Relaxed crystal structures

Y3MgN (Pm-3m), relaxed in r2SCAN:
{"group": "Pm-3m", "cell": {"a": 4.878}, "sites": [["Y", "3c", 0, 0.5, 0.5], ["Mg", "1a", 0, 0, 0], ["N", "1b", 0.5, 0.5, 0.5]]}

YMgPb (I4/mmm), relaxed in r2SCAN:
{"group": "I4/mmm", "cell": {"a": 4.446, "c": 16.049}, "sites": [["Y", "4e", 0, 0, 0.335], ["Mg", "4c", 0, 0.5, 0], ["Pb", "4e", 0, 0, 0.1374]]}

Y4MgAg3 (Im-3m), relaxed in r2SCAN:
{"group": "Im-3m", "cell": {"a": 7.328}, "sites": [["Y", "8c", 0.25, 0.25, 0.25], ["Mg", "2a", 0, 0, 0], ["Ag", "6b", 0, 0.5, 0.5]]}

Y3MgAg4 (Im-3m), relaxed in r2SCAN:
{"group": "Im-3m", "cell": {"a": 7.14}, "sites": [["Ag", "8c", 0.25, 0.25, 0.25], ["Mg", "2a", 0, 0, 0], ["Y", "6b", 0, 0.5, 0.5]]}

Y2MgCdPb2 (Immm), relaxed in r2SCAN:
{"group": "Immm", "cell": {"a": 4.496, "b": 4.377, "c": 16.084}, "sites": [["Y", "4i", 0, 0, 0.3384], ["Mg", "2d", 0.5, 0, 0.5], ["Cd", "2b", 0, 0.5, 0.5], ["Pb", "4i", 0, 0, 0.1415]]}

Y2MgAgPb2 (Immm), no spin, relaxed in r2SCAN:
{"group": "Immm", "cell": {"a": 4.419, "b": 4.372, "c": 15.942}, "sites": [["Y", "4i", 0, 0, 0.3365], ["Mg", "2d", 0.5, 0, 0.5], ["Ag", "2b", 0, 0.5, 0.5], ["Pb", "4i", 0, 0, 0.1362]]}

Y2MgTlPb2 (Immm), no spin, relaxed in r2SCAN:
{"group": "Immm", "cell": {"a": 4.694, "b": 4.311, "c": 16.18}, "sites": [["Y", "4i", 0, 0, 0.3417], ["Mg", "2d", 0.5, 0, 0.5], ["Tl", "2b", 0, 0.5, 0.5], ["Pb", "4i", 0, 0, 0.1478]]}

Y2MgZnPb2 (Immm), no spin, relaxed in r2SCAN:
{"group": "Immm", "cell": {"a": 4.42, "b": 4.363, "c": 15.727}, "sites": [["Y", "4i", 0, 0, 0.3411], ["Mg", "2d", 0.5, 0, 0.5], ["Zn", "2b", 0, 0.5, 0.5], ["Pb", "4i", 0, 0, 0.1383]]}

Y2MgZnSn2 (Immm), relaxed in r2SCAN:
{"group": "Immm", "cell": {"a": 4.319, "b": 4.348, "c": 15.531}, "sites": [["Y", "4i", 0, 0, 0.3374], ["Mg", "2d", 0.5, 0, 0.5], ["Zn", "2b", 0, 0.5, 0.5], ["Sn", "4i", 0, 0, 0.1344]]}

Y2MgCdSn2 (Immm), no spin, relaxed in r2SCAN:
{"group": "Immm", "cell": {"a": 4.4, "b": 4.364, "c": 15.89}, "sites": [["Y", "4i", 0, 0, 0.3353], ["Mg", "2d", 0.5, 0, 0.5], ["Cd", "2b", 0, 0.5, 0.5], ["Sn", "4i", 0, 0, 0.1382]]}

Y2MgTlPb2 (Immm), relaxed in r2SCAN:
{"group": "Immm", "cell": {"a": 4.694, "b": 4.311, "c": 16.179}, "sites": [["Y", "4i", 0, 0, 0.3417], ["Mg", "2d", 0.5, 0, 0.5], ["Tl", "2b", 0, 0.5, 0.5], ["Pb", "4i", 0, 0, 0.1478]]}

YMgPb (P4/nmm), relaxed in r2SCAN:
{"group": "P4/nmm", "origin": 2, "cell": {"a": 4.46, "c": 7.992}, "sites": [["Y", "2c", 0.25, 0.25, 0.6518], ["Mg", "2a", 0.75, 0.25, 0], ["Pb", "2c", 0.25, 0.25, 0.2552]]}

YMgPb (P63/mmc), relaxed in r2SCAN:
{"group": "P6_3/mmc", "cell": {"a": 5.013, "c": 7.075}, "sites": [["Y", "2a", 0, 0, 0], ["Mg", "2c", "1/3", "2/3", 0.25], ["Pb", "2d", "1/3", "2/3", 0.75]]}

LiYPb (P63mc), no spin, relaxed in r2SCAN:
{"group": "P6_3mc", "cell": {"a": 4.723, "c": 7.431}, "sites": [["Y", "2a", 0, 0, 0], ["Li", "2b", "1/3", "2/3", 0.7718], ["Pb", "2b", "1/3", "2/3", 0.2372]]}
